Relaxed surfaces of HgCu3Ge4Li8 (P-43m)

Miller indices refer to the conventional cell with roughly a = 6.0 Å. A slab's termination, or an adsorbate's site, needn't be the most stable one. Unless it was free, the lattice is the bulk crystal's, which may come from another functional.

A (111) slab (9 Cu, 12 Ge, 3 Hg and 24 Li atoms), relaxed in r2SCAN+rVV10 with the first 16 atoms held:
48
Lattice="8.5058 0 0 4.2529 7.3663 0 0 0 23.7189" pbc="T T F"
Li 2.126 1.228 10.542
Li 6.379 1.228 10.542
Li 4.253 4.911 10.542
Li 8.506 4.911 10.542
Ge 8.506 2.579 11.367
Ge 6.487 6.077 11.367
Ge 10.525 6.077 11.367
Ge 4.253 2.455 11.542
Hg 0 0 12.279
Cu 4.253 0 12.279
Cu 2.126 3.683 12.279
Cu 6.379 3.683 12.279
Li 8.506 4.911 13.058
Li 2.199 1.269 13.176
Li 6.307 1.269 13.176
Li 4.253 4.827 13.176
Li 0 0 6.69
Li 6.424 3.709 6.951
Li 10.588 3.709 6.951
Li 8.506 7.315 6.951
Ge 1.971 1.138 7.956
Ge 6.535 1.138 7.956
Ge 4.253 5.09 7.956
Ge 8.506 4.911 8.057
Hg 4.253 2.455 8.49
Cu 8.506 2.479 8.671
Cu 6.399 6.127 8.671
Cu 10.612 6.127 8.671
Li 0 0 9.494
Li 6.413 3.702 9.649
Li 10.599 3.702 9.649
Li 8.506 7.328 9.649
Li 8.506 2.418 14.093
Li 4.253 2.455 14.095
Li 6.347 6.157 14.093
Li 10.665 6.157 14.093
Ge 4.253 0.122 15.116
Ge 2.232 3.622 15.116
Ge 6.273 3.622 15.116
Ge 0 0 15.403
Cu 2.115 1.221 15.557
Cu 6.391 1.221 15.557
Cu 4.253 4.924 15.557
Hg 8.506 4.911 15.787
Li 8.506 2.361 16.727
Li 4.253 2.455 16.661
Li 6.297 6.186 16.727
Li 10.714 6.186 16.727

A (111) slab (18 Cu, 24 Ge, 6 Hg and 48 Li atoms), relaxed in r2SCAN+rVV10 with the first 40 atoms held:
96
Lattice="8.5058 0 0 0 14.7325 0 0 0 24.5575" pbc="T T F"
Li 0 0 10.424
Li 4.253 7.366 10.424
Li 4.253 0.083 10.542
Li 2.199 3.641 10.542
Li 6.307 3.641 10.542
Li 0 7.45 10.542
Li 2.054 11.008 10.542
Li 6.452 11.008 10.542
Li 0 2.455 11.381
Li 4.253 2.455 11.381
Li 2.126 6.139 11.381
Li 6.379 6.139 11.381
Li 0 9.822 11.381
Li 4.253 9.822 11.381
Li 2.126 13.505 11.381
Li 6.379 13.505 11.381
Ge 2.234 1.29 12.205
Ge 6.272 1.29 12.205
Ge 4.253 4.787 12.205
Ge 2.019 8.656 12.205
Ge 6.487 8.656 12.205
Ge 0 12.153 12.205
Ge 0 4.911 12.381
Ge 4.253 12.277 12.381
Hg 0 0 13.117
Cu 4.253 0 13.117
Cu 2.126 3.683 13.117
Cu 6.379 3.683 13.117
Cu 0 7.366 13.117
Hg 4.253 7.366 13.117
Cu 2.126 11.049 13.117
Cu 6.379 11.049 13.117
Li 4.253 2.455 13.897
Li 0 9.822 13.897
Li 0 2.539 14.015
Li 2.054 6.097 14.015
Li 6.452 6.097 14.015
Li 4.253 9.905 14.015
Li 2.199 13.463 14.015
Li 6.307 13.463 14.015
Li 4.253 5.727 7.212
Li 6.037 8.392 7.248
Li 2.47 8.39 7.251
Li 8.498 12.222 7.301
Li 8.5 0.27 7.561
Li 4.259 14.715 7.832
Li 2.051 3.662 7.887
Li 6.45 3.656 7.885
Li 0 7.204 7.91
Li 2.367 11.093 7.931
Li 6.133 11.095 7.927
Ge 8.504 9.821 8.699
Ge 6.602 13.574 8.75
Ge 2.316 6.262 8.779
Ge 6.188 6.264 8.78
Ge 4.253 9.522 8.77
Ge 1.903 13.576 8.762
Ge -0.001 2.329 8.911
Ge 4.25 2.472 8.896
Cu 2.145 1.233 9.5
Cu 6.363 1.231 9.525
Hg 8.505 4.939 9.522
Hg 4.253 12.292 9.536
Cu 4.251 4.858 9.632
Cu 2.101 8.611 9.726
Cu 6.403 8.611 9.724
Cu 0.001 12.247 9.758
Li 6.421 1.2 14.879
Li 8.481 5.002 14.91
Li 2.138 8.562 14.889
Li 6.375 8.555 14.89
Li 4.259 12.255 14.89
Li 4.266 4.966 15.147
Li 0.011 12.292 15.073
Li 2.104 1.189 15.191
Ge 1.977 3.771 15.724
Ge 6.52 3.723 15.883
Ge 2.279 11.087 15.918
Ge 6.246 11.082 15.886
Ge 4.294 14.578 15.901
Ge 8.498 14.713 16.052
Ge 0.002 7.254 16.174
Ge 4.261 7.374 16.154
Cu 0.015 2.41 16.315
Cu 6.417 13.471 16.344
Cu 2.152 6.142 16.375
Cu 6.365 6.124 16.404
Cu 4.263 9.779 16.354
Cu 2.119 13.493 16.359
Hg 4.168 2.509 16.558
Hg 0.007 9.935 16.623
Li 6.445 1.17 17.466
Li 0.028 4.845 17.479
Li 2.227 8.564 17.547
Li 6.294 8.566 17.547
Li 4.276 12.226 17.472

A (110) slab (9 Cu, 12 Ge, 3 Hg and 24 Li atoms), relaxed in r2SCAN+rVV10 with the first 16 atoms held:
48
Lattice="6.0145 0 0 0 8.5058 0 0 0 24.8795" pbc="T T F"
Hg 0 0 11.323
Li 3.007 0 11.323
Li 1.555 2.199 11.323
Ge 4.435 2.234 11.323
Cu 0 4.253 11.323
Li 3.007 4.253 11.323
Li 1.555 6.307 11.323
Ge 4.435 6.272 11.323
Ge 1.579 4.253 13.342
Li 0 2.126 13.449
Cu 3.007 2.126 13.449
Li 4.46 4.253 13.377
Li 0 6.379 13.449
Cu 3.007 6.379 13.449
Li 4.46 0 13.522
Ge 1.579 0 13.557
Li 4.069 0 5.499
Li 3.107 4.253 6.89
Li 1.602 1.882 6.967
Hg 5.938 4.253 7.022
Li 1.602 6.623 6.967
Ge 4.421 1.949 7.131
Ge 4.421 6.557 7.131
Cu 5.862 0 7.432
Ge 1.712 0 8.96
Li 4.293 0 9.189
Li 0.029 2.094 9.195
Cu 2.998 2.179 9.211
Ge 1.621 4.253 9.23
Cu 2.998 6.326 9.211
Li 0.029 6.411 9.195
Li 4.462 4.253 9.275
Li 1.485 2.031 15.443
Li 1.485 6.475 15.443
Li 3.009 4.253 15.544
Li 3.027 0 15.56
Cu 6.001 0 15.663
Ge 4.476 2.019 15.678
Hg 0.048 4.253 15.708
Ge 4.476 6.487 15.678
Cu 2.809 2.117 17.445
Cu 2.809 6.389 17.445
Ge 1.619 0 17.617
Li 4.378 0 17.744
Li 4.362 4.253 17.845
Li 0.22 2.144 17.866
Ge 1.763 4.253 17.889
Li 0.22 6.362 17.866

A (210) slab (12 Cu, 16 Ge, 4 Hg and 32 Li atoms), relaxed in r2SCAN+rVV10 with the first 24 atoms held:
64
Lattice="6.0145 0 0 0 13.4489 0 0 0 24.8077" pbc="T T F"
Ge 1.579 11.465 10.934
Li 4.46 11.454 10.967
Li 1.555 4.776 11.059
Ge 4.435 4.809 11.07
Li 0 0 11.709
Cu 3.007 0 11.709
Cu 0 6.724 11.709
Li 3.007 6.724 11.709
Ge 4.435 8.64 12.347
Li 4.46 1.994 12.45
Li 1.555 8.673 12.358
Ge 1.579 1.983 12.483
Li 0 4.035 13.053
Cu 3.007 4.035 13.053
Hg 0 10.759 13.053
Li 3.007 10.759 13.053
Ge 1.579 6.086 13.624
Li 4.46 6.075 13.657
Li 1.555 12.845 13.749
Ge 4.435 12.878 13.76
Cu 0 1.345 14.398
Li 3.007 1.345 14.398
Li 0 8.069 14.398
Cu 3.007 8.069 14.398
Li 4.399 12.404 6.851
Ge 1.506 12.798 7.201
Li 2.936 7.358 7.409
Li 0.132 1.464 7.497
Hg 5.712 7.915 7.64
Cu 2.822 1.236 7.914
Ge 1.768 3.418 8.149
Li 1.591 10.151 8.13
Li 4.374 3.464 8.168
Ge 4.425 10.146 8.416
Li 0.207 5.427 8.715
Li 3.025 12.114 9.046
Cu 6.008 12.053 8.961
Cu 2.902 5.322 9.207
Ge 4.495 0.581 9.55
Ge 1.61 7.397 9.747
Li 1.451 0.563 9.778
Li 4.423 7.365 9.839
Hg 0.025 2.769 10.25
Li 0.057 9.429 10.349
Li 3.032 2.667 10.364
Cu 3 9.426 10.37
Li 1.443 3.416 14.904
Li 4.307 10.086 15.011
Ge 4.524 3.329 15.06
Ge 1.738 10.036 15.328
Li 0.016 12.031 15.686
Cu 2.986 12.191 15.701
Li 3.067 5.381 16.038
Hg 0.052 5.524 15.977
Ge 1.462 0.631 16.404
Ge 4.397 7.673 16.447
Li 4.593 0.497 16.565
Cu 2.926 2.476 16.592
Li 1.642 7.684 16.669
Cu 5.874 9.584 16.73
Li 0.171 2.867 17.165
Ge 4.259 11.17 17.491
Li 1.573 11.54 17.802
Li 4.059 8.924 18.648

A (321) slab (21 Cu, 28 Ge, 7 Hg and 56 Li atoms), relaxed in r2SCAN+rVV10 with the first 40 atoms held:
112
Lattice="10.4175 0 0 3.4725 12.9929 0 0 0 25.3922" pbc="T T F"
Ge 9.506 0.834 11.008
Li 1.736 0.928 11.089
Cu 6.945 0.928 11.089
Li 4.37 0.991 11.143
Hg 3.472 7.424 11.089
Ge 6.208 7.424 11.089
Li 8.681 7.424 11.089
Li 11.197 7.424 11.089
Li 11.315 11.617 11.81
Li 4.37 5.025 11.92
Li 1.736 5.104 11.892
Cu 6.945 5.104 11.892
Ge 9.506 5.221 11.852
Cu 3.472 11.601 11.892
Li 8.681 11.601 11.892
Ge 6.033 11.577 12.014
Ge 9.506 9.187 12.615
Ge 2.736 2.784 12.696
Li 5.209 2.784 12.696
Li 7.725 2.784 12.696
Hg 10.417 2.784 12.696
Cu 6.945 9.281 12.696
Li 12.154 9.281 12.696
Li 4.37 9.344 12.751
Li 7.843 6.976 13.418
Li 0.898 0.385 13.527
Cu 3.472 0.464 13.5
Li 8.681 0.464 13.5
Ge 6.033 0.581 13.459
Li 5.209 6.96 13.5
Cu 10.417 6.96 13.5
Ge 2.561 6.937 13.621
Ge 6.033 4.547 14.222
Cu 3.472 4.64 14.304
Li 8.681 4.64 14.304
Li 5.209 11.137 14.304
Li 7.725 11.137 14.304
Hg 10.417 11.137 14.304
Ge 13.153 11.137 14.304
Li 11.315 4.703 14.358
Li 9.13 6.051 6.999
Li 5.235 12.532 6.97
Ge 13.009 12.516 7.199
Li 1.488 3.778 7.413
Cu 10.709 12.439 7.483
Hg 6.894 3.977 7.661
Li 8.491 10.162 7.662
Ge 5.89 9.943 7.83
Li 4.196 3.72 7.931
Li 11.364 10.067 7.895
Ge 9.523 3.682 8.073
Cu 3.585 10.483 8.056
Li 5.132 1.213 8.472
Cu 10.472 1.435 8.484
Li 12.028 7.526 8.514
Li 4.389 7.926 8.532
Ge 2.525 1.632 8.642
Li 7.954 1.508 8.724
Ge 9.535 7.925 8.747
Cu 7.083 8.106 8.871
Hg 6.923 12.084 9.19
Ge 2.58 5.345 9.394
Cu 10.473 5.577 9.419
Li 5.224 5.535 9.543
Ge 9.638 12.004 9.519
Li 7.947 5.651 9.554
Li 12.157 12.037 9.552
Li 4.302 12.232 9.552
Li 0.92 3.26 10.115
Ge 12.949 9.775 10.146
Cu 3.488 3.238 10.346
Ge 6.005 3.16 10.335
Cu 10.418 9.735 10.303
Li 5.187 9.776 10.347
Li 8.638 3.263 10.432
Li 7.882 9.811 10.367
Li 4.385 2.361 15.018
Li 11.448 8.837 14.997
Li 1.661 2.276 15.078
Cu 6.91 2.39 15.082
Cu 3.512 8.796 15.064
Li 8.738 8.821 15.122
Ge 6.029 8.899 15.15
Ge 9.403 2.252 15.541
Li 7.853 0.151 15.81
Li 4.095 6.454 15.938
Li 12.019 6.533 15.857
Ge 5.998 12.894 15.884
Cu 3.514 12.971 15.869
Hg 6.79 6.413 16.145
Ge 9.549 6.472 16.132
Li 8.616 12.917 16.123
Cu 10.506 4.248 16.488
Cu 6.986 10.695 16.538
Ge 2.506 4.229 16.635
Li 4.221 10.619 16.622
Li 7.942 4.059 16.949
Li 12.021 10.762 17.003
Li 5.164 4.235 17.054
Ge 9.402 10.598 17.058
Cu 10.596 8.448 17.177
Ge 2.562 8.381 17.345
Ge 6.339 1.901 17.443
Hg 3.629 1.874 17.554
Li 0.753 2.078 17.633
Li 5.086 8.207 17.622
Li 8.048 8.344 17.597
Cu 10.478 12.618 17.948
Ge 9.428 0.075 18.032
Li 11.741 6.125 18.261
Li 5.223 12.564 18.358
Li 8.084 1.822 19.302
